Relaxed point defects in Ca2Ge3O8 (C2/m)

Each is one defect in a periodic cell, named by the atoms that it adds and removes. Nearby atoms may have rearranged, and its site needn't be the most stable one. Unless it was free, the lattice is the bulk crystal's, which may come from another functional.

Ca in place of one O atom (Ca13Ge18O47, charge -4), loosely relaxed in r2SCAN:
78
Lattice="3.3723 0 -9.2433 5.5714 8.82 -0.0125 5.5714 -8.82 -0.0125" pbc="T T T"
Ge 8.945 8.622 -9.156
O 7.652 -4.009 -8.934
O 7.649 4.16 -8.87
O 7.694 -1.489 -8.793
O 13.175 -1.454 -8.791
O 7.642 1.628 -8.814
O 13.3 1.155 -8.698
Ca 5.531 2.914 -8.534
Ca 5.581 -2.992 -8.405
Ca 11.24 -0.003 -8.407
O 9.238 -5.592 -7.379
O 9.321 -2.8 -7.434
O 9.27 2.886 -7.426
O 3.763 -0.397 -7.337
O 9.325 0.1 -7.183
O 9.277 5.701 -7.187
Ge 8.018 -4.291 -7.099
O 6.52 -5.3 -6.994
Ge 8.105 -1.303 -6.988
Ge 8.021 1.382 -6.987
Ge 8.052 4.351 -7.027
Ge 7.987 7.052 -6.953
Ge 8.288 -7.259 -6.863
O 6.775 5.574 -6.853
O 6.794 0.041 -6.781
O 6.9 -2.708 -6.559
O 12.047 -0.822 -6.491
O 6.814 2.863 -6.541
Ca 10.649 -2.819 -5.509
Ca 10.396 3.009 -5.525
Ca 4.962 0.008 -5.416
O 8.531 -4.198 -5.168
O 8.581 -1.556 -5.217
O 8.493 1.611 -5.171
O 8.506 4.204 -5.167
O 2.975 -1.475 -5.146
Ge 12.792 -0.12 -4.824
Ca 7.267 -6.155 -4.743
Ge 7.241 -2.834 -4.647
Ge 7.266 2.927 -4.643
O 5.899 -4.115 -4.542
O 5.96 -1.528 -4.172
O 5.987 1.681 -4.115
O 6.041 4.277 -4.142
O 11.45 -1.326 -4.049
Ca 4.011 -2.978 -3.861
Ca 9.479 -0.015 -3.835
O 11.111 1.597 -3.818
Ca 4.137 3.093 -3.749
O 7.889 -2.469 -2.913
O 7.738 2.973 -2.751
O 1.962 -0.175 -2.595
O 7.712 0.134 -2.51
O 7.731 5.847 -2.517
O 7.918 -6.43 -2.406
Ge 6.487 -1.314 -2.368
Ge 6.475 1.426 -2.3
Ge 6.549 4.475 -2.303
Ge 6.42 7.199 -2.291
Ge 6.38 -7.475 -2.155
Ge 6.614 -4.684 -2.155
O 5.223 0.088 -2.152
O 5.221 5.75 -2.116
O 5.2 -2.663 -1.9
O 5.279 2.932 -1.894
O 10.685 -0.13 -1.774
O 5.389 -5.982 -1.585
Ca 8.908 -2.94 -0.877
Ca 3.362 0.011 -0.855
O 1.246 -1.495 -0.455
O 6.945 -1.52 -0.535
O 6.901 1.643 -0.471
Ca 8.997 2.914 -0.536
O 6.908 4.199 -0.485
O 6.954 -4.092 -0.348
O 1.32 1.076 -0.308
Ge 5.615 -2.772 -0.09
Ge 5.585 2.906 -0.043

Ca in place of one O atom (Ca13Ge18O47, charge +3, atomic moments summing to 0.6 μB), loosely relaxed in r2SCAN:
78
Lattice="3.3723 0 -9.2433 5.5714 8.82 -0.0125 5.5714 -8.82 -0.0125" pbc="T T T"
O 7.712 -4.23 -8.774
O 7.686 -1.628 -8.799
O 13.335 -1.287 -8.783
O 13.331 1.317 -8.766
O 7.736 1.618 -8.759
O 7.677 4.215 -8.736
Ca 5.645 -2.976 -8.573
Ca 11.257 -0.005 -8.586
Ca 5.594 2.983 -8.5
O 9.389 -2.902 -7.421
O 3.904 0.024 -7.361
O 9.404 3 -7.423
O 9.432 0.027 -7.172
O 9.395 -5.826 -7.07
O 9.469 5.969 -7.094
Ge 8.168 -7.228 -6.954
Ge 8.101 -4.47 -6.961
Ge 8.243 -1.425 -7.031
Ge 8.336 1.494 -7.005
Ge 8.239 4.647 -7.046
Ge 8.17 7.342 -6.961
O 6.886 -5.874 -6.795
O 6.92 5.924 -6.839
O 6.837 -2.908 -6.553
O 12.468 0.015 -6.583
O 6.683 2.328 -6.492
Ca 5.802 0.106 -5.98
Ca 10.673 -2.945 -5.448
Ca 10.684 2.937 -5.418
O 8.413 4.128 -5.306
O 8.537 -4.131 -5.18
O 8.468 -1.535 -5.181
O 8.587 1.573 -5.154
O 2.907 -1.321 -5.111
O 2.932 1.309 -5.116
Ge 7.22 -2.875 -4.699
Ge 12.692 0.002 -4.732
Ge 7.196 2.801 -4.715
O 5.965 -4.185 -4.185
O 5.905 -1.52 -4.17
O 11.505 -1.299 -4.16
O 11.514 1.296 -4.155
O 5.962 4.139 -4.228
O 5.911 1.477 -4.095
Ca 3.858 -3.126 -3.975
Ca 3.866 3.083 -3.95
Ca 4.171 -0.03 -3.784
Ca 9.484 -0.016 -3.832
O 7.653 2.889 -2.853
O 7.653 -2.883 -2.839
O 2.123 -0.004 -2.804
O 7.666 -5.868 -2.575
O 7.663 5.856 -2.596
O 7.691 -0.009 -2.476
Ge 6.426 -4.479 -2.38
Ge 6.426 4.462 -2.412
Ge 6.424 -7.244 -2.342
Ge 6.484 -1.419 -2.298
Ge 6.49 1.393 -2.275
Ge 6.421 7.239 -2.347
O 5.176 -5.859 -2.207
O 5.175 5.842 -2.226
O 5.189 -2.909 -1.934
O 5.26 -0.014 -1.917
O 10.804 0.008 -1.903
O 5.184 2.896 -1.924
Ca 8.974 -2.935 -0.811
Ca 8.986 2.946 -0.806
Ca 3.335 0.018 -0.7
O 6.884 -4.24 -0.583
O 6.856 4.251 -0.596
O 6.925 -1.68 -0.51
O 1.339 -1.305 -0.546
O 1.345 1.32 -0.532
O 6.937 1.686 -0.501
Ge 5.614 -2.953 -0.065
Ge 5.612 2.952 -0.078
Ge 0.072 0.015 -0.021

Ca in place of one O atom (Ca13Ge18O47, charge -1, atomic moments summing to 0.8 μB), loosely relaxed in r2SCAN:
78
Lattice="3.3723 0 -9.2433 5.5714 8.82 -0.0125 5.5714 -8.82 -0.0125" pbc="T T T"
O 12.769 -1.362 -9.036
O 12.811 1.325 -9.013
O 7.696 -4.205 -8.74
O 7.516 -1.574 -8.702
O 7.526 1.564 -8.705
O 7.7 4.192 -8.742
Ca 5.61 -3.107 -8.531
Ca 5.61 3.091 -8.529
Ca 11.062 -0.006 -8.388
Ca 5.086 -0.016 -8.072
O 9.343 -2.782 -7.418
O 9.351 2.779 -7.419
O 9.236 -0.003 -7.094
O 9.597 -5.545 -6.985
O 9.588 5.565 -7
Ge 8.396 -7.228 -6.883
Ge 8.192 -4.419 -6.924
Ge 8.049 -1.392 -6.894
Ge 8.052 1.387 -6.895
Ge 8.197 4.422 -6.929
Ge 8.345 7.246 -6.894
O 7.065 -5.873 -6.731
O 7.052 5.86 -6.733
O 6.752 -0.002 -6.572
O 6.882 -2.944 -6.499
O 6.888 2.936 -6.502
O 12.383 -0.028 -6.442
Ca 10.715 -2.91 -5.484
Ca 10.721 2.896 -5.483
O 8.596 -4.144 -5.096
O 8.53 -1.621 -5.109
O 8.536 1.614 -5.109
O 8.603 4.139 -5.105
O 2.992 -1.324 -4.96
Ca 4.912 0 -4.958
O 2.984 1.324 -4.943
Ge 12.81 -0.005 -4.66
Ge 7.273 -2.954 -4.625
Ge 7.281 2.948 -4.629
O 5.965 -1.725 -4.151
O 5.97 1.72 -4.153
O 6.001 -4.28 -4.138
O 11.55 -1.33 -4.099
O 11.547 1.313 -4.096
O 6.007 4.27 -4.14
Ca 3.909 -3.038 -3.897
Ca 9.514 -0.006 -3.885
Ca 3.909 3.035 -3.887
O 7.639 -2.91 -2.756
O 2.089 -0.007 -2.762
O 7.648 2.901 -2.757
O 7.65 -0.005 -2.575
O 7.688 -5.8 -2.509
O 7.693 5.789 -2.518
Ge 6.433 -1.402 -2.373
O 5.156 -0.002 -2.426
Ge 6.437 1.394 -2.375
Ge 6.487 -7.268 -2.284
Ge 6.39 -4.486 -2.318
Ge 6.402 4.471 -2.321
Ge 6.49 7.25 -2.292
O 5.205 -5.894 -2.104
O 5.21 5.873 -2.108
O 5.107 -2.954 -1.901
O 10.788 -0.013 -1.94
O 5.114 2.941 -1.9
Ca 3.51 -0.006 -1.015
Ca 8.926 -3.088 -0.878
Ca 8.928 3.047 -0.858
O 6.674 -1.525 -0.56
O 6.692 1.52 -0.561
O 6.826 -4.149 -0.521
O 1.49 -1.403 -0.547
O 1.489 1.381 -0.54
O 6.835 4.135 -0.523
Ge 10.523 -0.034 -0.117
Ge 5.51 -2.861 -0.032
Ge 5.518 2.851 -0.031

Ca in place of one O atom (Ca13Ge18O47, charge -3, atomic moments summing to 0.4 μB), loosely relaxed in r2SCAN:
78
Lattice="3.3723 0 -9.2433 5.5714 8.82 -0.0125 5.5714 -8.82 -0.0125" pbc="T T T"
Ge 8.935 8.633 -9.157
O 7.652 -4.068 -8.886
O 7.663 4.182 -8.857
O 7.674 -1.523 -8.809
O 13.168 -1.427 -8.784
O 7.65 1.636 -8.808
O 13.247 1.194 -8.705
Ca 5.586 2.92 -8.582
Ca 5.577 -2.954 -8.432
Ca 11.202 -0.03 -8.445
O 9.328 -5.62 -7.352
O 9.33 -2.811 -7.44
O 3.79 -0.363 -7.352
O 9.284 2.9 -7.415
O 9.308 0.086 -7.191
O 9.289 5.733 -7.173
Ge 8.08 -4.31 -7.071
Ge 8.226 -7.158 -6.96
Ge 8.088 -1.319 -7.003
Ge 8.013 1.379 -6.984
Ge 8.055 4.386 -7.018
O 6.717 -5.551 -6.904
Ge 8.009 7.107 -6.944
O 6.781 0.026 -6.792
O 6.794 5.638 -6.833
O 6.907 -2.788 -6.576
O 12.098 -0.691 -6.5
O 6.813 2.878 -6.547
Ca 10.647 -2.825 -5.501
Ca 10.371 2.987 -5.496
Ca 4.948 0.028 -5.401
O 8.548 -4.21 -5.159
O 8.556 -1.57 -5.236
O 8.471 1.605 -5.168
O 8.501 4.207 -5.165
O 2.986 -1.444 -5.131
Ge 7.235 8.704 -4.762
Ge 7.235 -2.845 -4.655
Ge 7.25 2.931 -4.65
Ca 7.286 -6.155 -4.643
O 5.903 -4.143 -4.56
O 5.945 -1.545 -4.19
O 11.452 -1.326 -4.058
O 5.955 1.696 -4.118
O 6.044 4.29 -4.14
Ca 4.002 -2.982 -3.875
Ca 9.458 -0.033 -3.834
O 11.103 1.577 -3.83
Ca 4.143 3.151 -3.693
O 7.884 -2.466 -2.925
O 7.724 2.964 -2.761
O 1.952 -0.185 -2.593
O 7.688 0.13 -2.515
O 7.731 5.849 -2.51
Ge 6.474 -1.326 -2.381
O 2.369 2.347 -2.366
Ge 6.45 1.419 -2.3
Ge 6.554 4.476 -2.298
Ge 6.41 7.195 -2.291
Ge 6.615 -4.647 -2.16
O 5.203 0.066 -2.163
Ge 6.369 -7.468 -2.149
O 5.215 5.746 -2.118
O 5.216 -2.742 -1.914
O 5.282 2.938 -1.872
O 10.667 -0.109 -1.769
O 5.386 -5.953 -1.626
Ca 8.912 -2.925 -0.872
Ca 3.348 0.027 -0.853
O 6.915 -1.54 -0.551
Ca 8.977 2.917 -0.637
O 1.229 -1.481 -0.463
O 6.896 1.64 -0.475
O 6.922 4.205 -0.477
O 6.952 -4.099 -0.357
O 1.287 1.095 -0.302
Ge 5.6 -2.802 -0.091
Ge 5.599 2.915 -0.025

Ca in place of one Ge atom (Ca13Ge17O48, charge -2), loosely relaxed in r2SCAN:
78
Lattice="3.3723 0 -9.2433 5.5714 8.82 -0.0125 5.5714 -8.82 -0.0125" pbc="T T T"
O 13.125 1.158 -9.052
O 7.693 -4.15 -8.795
O 7.643 -1.577 -8.769
O 13.193 -1.404 -8.779
O 7.637 1.64 -8.764
O 7.646 4.207 -8.767
Ca 11.202 -0.024 -8.483
Ca 5.56 2.961 -8.488
Ca 5.584 -2.958 -8.45
O 9.341 -2.773 -7.396
O 3.842 -0.257 -7.443
O 9.331 2.916 -7.39
O 9.35 0.056 -7.139
O 9.348 5.793 -7.123
O 9.531 -5.48 -7.036
Ca 8.102 -7.187 -6.945
O 6.67 -5.482 -6.858
Ge 8.1 -4.373 -6.945
Ge 8.102 -1.324 -6.945
Ge 8.101 1.414 -6.945
Ge 8.101 4.45 -6.945
Ge 8.101 7.22 -6.945
O 6.852 0.054 -6.75
O 6.855 5.793 -6.766
O 6.863 -2.776 -6.495
O 6.871 2.915 -6.5
O 12.361 -0.256 -6.446
Ca 10.617 -2.959 -5.441
Ca 5 -0.023 -5.406
Ca 10.642 2.96 -5.403
O 8.508 -4.152 -5.096
O 8.559 -1.578 -5.121
O 3.009 -1.404 -5.111
O 8.564 1.64 -5.126
O 8.555 4.207 -5.123
O 3.078 1.159 -4.837
Ge 7.258 -2.872 -4.628
Ge 1.739 -0.075 -4.61
Ge 7.27 2.92 -4.625
O 11.575 1.272 -4.154
O 5.974 -4.206 -4.119
O 5.96 -1.613 -4.12
O 11.557 -1.361 -4.128
O 5.99 1.627 -4.133
O 5.987 4.222 -4.136
Ca 9.509 0.008 -3.881
Ca 3.891 2.952 -3.904
Ca 3.905 -2.977 -3.849
O 7.654 -2.906 -2.76
O 7.664 2.926 -2.75
O 2.068 -0.073 -2.709
O 7.661 -5.885 -2.483
O 7.666 0.005 -2.52
O 7.671 5.831 -2.497
Ge 6.414 -7.304 -2.323
Ge 6.414 -4.491 -2.323
Ge 6.415 -1.372 -2.324
Ge 6.415 1.383 -2.323
Ge 6.415 4.466 -2.323
Ge 6.415 7.23 -2.324
O 5.169 -5.885 -2.163
O 5.158 5.831 -2.15
O 5.164 0.005 -2.127
O 5.176 -2.905 -1.887
O 10.762 -0.072 -1.937
O 5.166 2.926 -1.896
Ca 8.925 -2.976 -0.798
Ca 3.32 0.008 -0.766
Ca 8.938 2.953 -0.741
O 6.856 -4.205 -0.527
O 6.87 -1.613 -0.527
O 1.272 -1.361 -0.519
O 1.255 1.271 -0.493
O 6.84 1.627 -0.513
O 6.842 4.222 -0.51
Ge 5.572 -2.871 -0.019
Ge 11.091 -0.076 -0.036
Ge 5.559 2.919 -0.022

Ca in place of one Ge atom (Ca13Ge17O48, charge -1, atomic moments summing to 0.9 μB), loosely relaxed in r2SCAN:
78
Lattice="3.3723 0 -9.2433 5.5714 8.82 -0.0125 5.5714 -8.82 -0.0125" pbc="T T T"
O 13.126 1.149 -9.049
O 7.683 -4.167 -8.787
O 7.645 -1.593 -8.768
O 13.192 -1.372 -8.784
O 7.647 1.643 -8.763
O 7.654 4.217 -8.764
Ca 5.583 -2.956 -8.453
Ca 11.167 -0.027 -8.48
Ca 5.586 2.96 -8.501
O 9.337 -2.789 -7.397
O 3.843 -0.25 -7.442
O 9.335 2.923 -7.387
O 9.52 -5.489 -7.051
O 9.349 0.051 -7.129
O 9.343 5.813 -7.121
Ca 8.102 -7.207 -6.946
Ge 8.101 -4.349 -6.945
Ge 8.101 -1.326 -6.945
Ge 8.101 1.416 -6.945
Ge 8.101 4.455 -6.945
Ge 8.101 7.234 -6.945
O 6.683 -5.49 -6.839
O 6.853 0.05 -6.761
O 6.859 5.813 -6.769
O 6.865 -2.79 -6.493
O 6.867 2.922 -6.503
O 12.359 -0.25 -6.448
Ca 10.619 -2.957 -5.437
Ca 5.035 -0.027 -5.411
Ca 10.616 2.96 -5.389
O 8.519 -4.168 -5.103
O 8.557 -1.593 -5.122
O 3.01 -1.371 -5.106
O 8.555 1.644 -5.127
O 8.548 4.217 -5.126
O 3.076 1.148 -4.842
Ge 7.256 -2.881 -4.624
Ge 7.262 2.925 -4.627
Ge 7.27 8.739 -4.619
O 11.573 1.274 -4.16
O 5.979 -4.215 -4.124
O 5.962 -1.62 -4.12
O 11.543 -1.362 -4.125
O 5.982 1.63 -4.133
O 5.98 4.225 -4.135
Ca 9.495 0.005 -3.879
Ca 3.9 2.96 -3.867
Ca 3.907 -2.972 -3.846
O 7.654 -2.916 -2.76
O 7.66 2.928 -2.757
O 2.064 -0.064 -2.716
O 7.66 -5.89 -2.479
O 7.666 0.004 -2.516
O 7.67 5.834 -2.504
Ge 6.415 -7.303 -2.323
Ge 6.415 -4.494 -2.323
Ge 6.415 -1.372 -2.323
Ge 6.415 1.381 -2.323
Ge 6.415 4.467 -2.323
Ge 6.415 7.224 -2.323
O 5.169 -5.89 -2.167
O 5.163 0.004 -2.131
O 5.16 5.834 -2.143
O 5.176 -2.916 -1.887
O 10.765 -0.064 -1.931
O 5.17 2.927 -1.89
Ca 8.923 -2.971 -0.8
Ca 3.334 0.005 -0.768
Ca 8.93 2.96 -0.779
O 6.851 -4.214 -0.523
O 6.868 -1.62 -0.527
O 1.286 -1.361 -0.522
O 1.256 1.274 -0.487
O 6.848 1.63 -0.514
O 6.85 4.225 -0.511
Ge 5.573 -2.88 -0.023
Ge 5.568 2.924 -0.019
Ge 5.559 8.739 -0.028

Ge in place of one O atom (Ca12Ge19O47, charge +2), loosely relaxed in r2SCAN:
78
Lattice="3.3723 0 -9.2433 5.5714 8.82 -0.0125 5.5714 -8.82 -0.0125" pbc="T T T"
Ge 3.395 -0.02 -9.204
Ge 8.983 2.897 -9.242
O 7.612 -4.199 -8.88
O 7.627 -1.627 -8.775
O 7.684 4.215 -8.769
O 13.219 -1.281 -8.745
O 13.23 1.266 -8.727
O 7.686 1.6 -8.745
Ca 5.652 2.91 -8.569
Ca 5.552 -2.939 -8.496
Ca 11.105 -0.047 -8.532
O 9.282 -2.897 -7.436
O 3.828 -0.148 -7.362
O 9.346 2.927 -7.382
O 9.489 -5.522 -7.192
Ge 7.985 -4.403 -7.103
O 9.368 -0.019 -7.093
O 6.724 -5.77 -6.97
Ge 8.121 -1.387 -6.974
O 9.38 5.842 -7.049
Ge 8.183 7.249 -6.966
Ge 7.791 -7.335 -6.92
Ge 8.116 1.378 -6.934
Ge 8.117 4.45 -6.947
O 6.901 5.887 -6.808
O 6.884 -0.023 -6.734
O 6.832 -2.99 -6.511
O 12.317 -0.068 -6.468
O 6.844 2.915 -6.495
Ca 10.65 -3.046 -5.564
Ca 5.136 -0.037 -5.355
Ge 3.788 2.604 -5.44
Ca 10.586 2.937 -5.411
O 8.496 -4.438 -5.205
O 8.554 -1.783 -5.157
O 8.601 1.65 -5.15
O 2.959 -1.157 -5.099
O 8.52 4.237 -5.133
Ge 7.204 -2.978 -4.647
Ge 12.605 -0.233 -4.605
Ge 7.276 2.914 -4.618
O 11.603 1.252 -4.215
O 5.958 -4.275 -4.139
O 5.99 -1.682 -4.131
O 11.39 -1.463 -4.094
O 6.164 1.53 -4.111
O 5.98 4.231 -4.089
Ca 3.865 -2.932 -3.888
Ca 9.385 -0.05 -3.898
Ca 3.811 4.055 -3.059
O 7.724 -3.053 -2.795
O 2.013 -0.072 -2.785
O 7.724 2.979 -2.757
O 7.618 -5.941 -2.502
O 7.649 5.907 -2.49
O 7.682 -0.068 -2.442
Ge 6.402 -7.342 -2.336
Ge 6.337 -4.553 -2.319
Ge 6.413 -1.413 -2.33
Ge 6.409 1.34 -2.313
Ge 6.557 4.433 -2.295
O 5.134 -5.968 -2.198
O 5.168 -0.052 -2.172
Ge 6.317 7.193 -2.248
O 5.142 5.74 -2.04
O 5.177 -2.96 -1.936
O 10.717 -0.046 -1.893
O 5.227 2.849 -1.852
Ca 3.356 -0.009 -0.819
Ca 8.931 2.877 -0.776
Ca 8.87 -2.891 -0.614
O 6.818 -4.263 -0.536
O 6.837 -1.674 -0.533
O 1.259 -1.33 -0.493
O 1.268 1.266 -0.507
O 6.886 1.597 -0.513
O 6.905 4.193 -0.488
Ge 5.532 -2.924 -0.069

Ge in place of one O atom (Ca12Ge19O47, charge +4), loosely relaxed in r2SCAN:
78
Lattice="3.3723 0 -9.2433 5.5714 8.82 -0.0125 5.5714 -8.82 -0.0125" pbc="T T T"
Ge 8.986 2.9 -9.236
O 13.195 1.284 -8.901
O 7.643 -4.337 -8.783
O 13.293 -1.24 -8.755
O 7.694 4.216 -8.761
O 7.698 -1.717 -8.743
O 7.685 1.598 -8.723
Ca 5.604 -2.952 -8.494
Ca 11.104 -0.021 -8.527
Ca 5.628 2.889 -8.468
O 9.374 -3.088 -7.424
O 3.802 0.087 -7.381
O 9.359 2.927 -7.382
Ge 8.094 -7.324 -7.185
O 9.307 -5.955 -7.175
O 9.381 -0.056 -7.051
O 9.413 5.883 -7.07
Ge 8.124 -4.502 -7.02
Ge 8.132 -1.428 -6.958
Ge 8.121 4.481 -6.962
Ge 8.211 7.267 -6.986
Ge 8.1 1.344 -6.933
O 6.912 5.946 -6.852
O 6.875 -0.077 -6.748
O 6.923 -5.965 -6.509
O 6.903 -3.074 -6.516
O 12.514 0.101 -6.506
O 6.838 2.962 -6.5
Ca 10.71 -3.039 -5.557
Ca 10.415 2.947 -5.385
Ca 5.126 0.075 -5.34
O 8.588 -1.837 -5.169
O 3.021 -1.156 -5.15
O 8.501 -4.493 -5.094
O 8.503 1.635 -5.139
O 8.489 4.269 -5.147
Ge 7.946 -6.326 -4.708
Ge 7.196 -2.967 -4.66
Ge 12.693 -0.213 -4.656
Ge 7.202 2.955 -4.639
O 11.698 1.35 -4.278
O 5.962 -4.295 -4.188
O 5.991 -1.673 -4.134
O 11.438 -1.392 -4.15
O 5.988 1.664 -4.103
O 5.994 4.31 -4.061
Ca 3.885 -2.903 -3.914
Ca 9.351 -0.078 -3.931
Ca 3.932 4.196 -3.047
O 7.656 -5.941 -2.814
O 7.694 -3.056 -2.797
O 2.038 -0.041 -2.818
O 7.7 2.977 -2.795
O 7.648 -0.033 -2.487
O 7.698 5.934 -2.487
Ge 6.332 -4.498 -2.364
Ge 6.398 -7.357 -2.348
O 5.197 -5.961 -2.251
Ge 6.406 -1.392 -2.317
Ge 6.361 1.364 -2.327
Ge 6.6 4.467 -2.277
Ge 6.379 7.215 -2.288
O 5.147 -0.054 -2.177
O 10.748 -0.023 -1.963
O 5.182 5.812 -2.027
O 5.166 -3.012 -1.916
O 5.211 2.893 -1.831
Ca 8.931 2.901 -0.9
Ca 3.398 -0.04 -0.781
O 6.866 -4.347 -0.594
Ca 8.888 -2.88 -0.567
O 1.311 1.313 -0.572
O 6.839 -1.717 -0.526
O 1.297 -1.287 -0.505
O 6.873 1.605 -0.535
O 6.929 4.199 -0.485
Ge 0.039 0.001 -0.064
Ge 5.567 -3.025 -0.049

Ge in place of one O atom (Ca12Ge19O47, charge +6), loosely relaxed in r2SCAN:
78
Lattice="3.3723 0 -9.2433 5.5714 8.82 -0.0125 5.5714 -8.82 -0.0125" pbc="T T T"
O 7.7 -4.144 -8.734
O 13.271 -1.29 -8.689
O 13.318 1.322 -8.665
O 7.681 4.06 -8.749
Ge 5.742 -0.074 -8.533
Ca 11.08 -0.018 -8.468
Ca 5.549 -3.087 -8.375
O 6.999 -1.308 -8.283
O 6.989 1.254 -8.306
Ca 5.476 3.056 -8.266
O 9.345 -2.831 -7.46
O 9.367 2.793 -7.47
O 4.312 -0.039 -7.429
O 9.118 -0.016 -7.184
O 9.275 5.802 -7.136
O 9.267 -5.839 -6.993
Ge 8.029 -4.461 -6.891
Ge 8.176 -1.546 -6.9
Ge 8.191 1.515 -6.903
Ge 8.044 4.449 -6.912
Ge 8.019 7.142 -6.896
Ge 7.982 -7.172 -6.85
O 6.757 -5.818 -6.804
O 6.766 5.797 -6.839
O 12.486 -0.013 -6.548
O 6.862 -2.994 -6.441
O 6.891 2.953 -6.449
Ca 10.633 -2.906 -5.358
Ca 10.605 2.941 -5.353
O 2.95 -1.344 -5.151
O 8.6 -4.148 -5.147
O 8.467 -1.566 -5.128
Ca 4.91 -0.036 -5.111
O 2.947 1.279 -5.115
O 8.503 1.564 -5.128
O 8.586 4.191 -5.146
Ge 12.802 -0.036 -4.664
Ge 7.271 -2.957 -4.571
Ge 7.293 2.944 -4.587
O 11.521 1.259 -4.185
O 6.059 -4.313 -4.108
O 5.995 -1.692 -4.098
O 11.569 -1.31 -4.105
O 6.013 1.655 -4.133
O 6.039 4.275 -4.119
Ca 3.989 3.041 -4.033
Ca 3.962 -2.999 -3.842
Ca 9.475 -0.035 -3.804
O 7.721 -2.973 -2.729
O 2.106 0.008 -2.746
O 7.704 2.914 -2.739
O 7.759 -6.017 -2.53
O 7.765 5.916 -2.486
Ge 6.404 -7.319 -2.408
O 7.712 -0.056 -2.393
Ge 6.522 1.356 -2.353
Ge 6.519 4.561 -2.37
Ge 6.542 -4.554 -2.349
Ge 6.418 -1.427 -2.297
O 5.208 -0.007 -2.258
Ge 6.555 7.286 -2.316
O 5.29 -5.922 -2.065
O 5.303 5.935 -2.049
O 5.236 -3.033 -1.867
O 5.155 2.93 -1.863
O 10.806 0.039 -1.846
Ca 3.615 1.231 -1.482
Ca 9.026 -2.974 -0.779
Ca 9.028 2.951 -0.791
O 6.996 4.26 -0.58
O 7.009 -4.311 -0.54
O 6.744 -1.637 -0.464
O 6.756 1.601 -0.492
O 1.354 -1.256 -0.387
O 1.44 1.212 -0.38
Ge 5.731 -3.113 -0.083
Ge 5.758 3.085 -0.08
Ge 11.032 0.004 -0.027

Ge in place of one O atom (Ca12Ge19O47, charge -2), loosely relaxed in r2SCAN:
78
Lattice="3.3723 0 -9.2433 5.5714 8.82 -0.0125 5.5714 -8.82 -0.0125" pbc="T T T"
O 7.767 -1.713 -8.944
O 7.767 1.713 -8.943
O 7.684 -4.286 -8.758
O 13.192 -1.293 -8.796
O 13.193 1.293 -8.797
O 7.684 4.286 -8.759
Ca 11.17 0 -8.529
Ca 5.65 -2.83 -8.435
Ca 5.65 2.83 -8.436
O 9.324 -2.951 -7.389
O 3.631 0 -7.354
O 9.325 2.952 -7.389
O 9.328 -5.922 -7.146
O 9.327 5.922 -7.146
Ge 8.133 -1.36 -6.982
Ge 6.21 -0.001 -7.045
O 9.486 0 -7.043
Ge 8.131 1.361 -6.982
Ge 8.086 -7.303 -6.95
Ge 8.068 -4.548 -6.943
Ge 8.068 4.548 -6.944
Ge 8.086 7.302 -6.949
O 6.832 -5.962 -6.793
O 6.832 5.961 -6.793
O 6.786 -3.249 -6.456
O 12.375 0 -6.508
O 6.786 3.247 -6.456
Ca 10.615 -2.968 -5.44
Ca 10.615 2.967 -5.441
O 8.602 -4.311 -5.14
O 8.58 -1.748 -5.111
O 2.894 -1.326 -5.085
O 2.894 1.326 -5.085
O 8.58 1.748 -5.111
O 8.602 4.311 -5.14
Ge 7.289 -3.021 -4.658
Ca 4.776 0 -4.742
Ge 12.753 0 -4.658
Ge 7.289 3.021 -4.658
O 6.015 -4.31 -4.107
O 6.011 -1.732 -4.097
O 11.491 -1.303 -4.148
O 11.491 1.303 -4.148
O 6.011 1.732 -4.097
O 6.015 4.309 -4.107
Ca 9.444 0 -3.975
Ca 3.928 -2.981 -3.837
Ca 3.928 2.981 -3.837
O 7.718 -3.008 -2.769
O 2.062 0 -2.769
O 7.718 3.008 -2.769
O 7.681 -5.93 -2.5
O 7.693 0 -2.526
O 7.681 5.93 -2.5
Ge 6.386 -7.282 -2.331
Ge 6.459 -4.521 -2.311
Ge 6.483 -1.426 -2.327
Ge 6.483 1.426 -2.327
Ge 6.459 4.521 -2.311
Ge 6.385 7.282 -2.331
O 5.21 0 -2.224
O 5.178 -5.879 -2.133
O 5.178 5.878 -2.134
O 5.242 -3.023 -1.901
O 10.7 0 -1.928
O 5.242 3.022 -1.901
Ca 8.95 -2.958 -0.778
Ca 8.95 2.958 -0.778
Ca 3.359 0 -0.75
O 6.914 -4.294 -0.49
O 6.928 -1.676 -0.548
O 1.233 -1.297 -0.525
O 1.233 1.297 -0.525
O 6.928 1.676 -0.548
O 6.914 4.294 -0.49
Ge 5.615 -3.007 -0.025
Ge 11.102 0 -0.047
Ge 5.615 3.007 -0.025
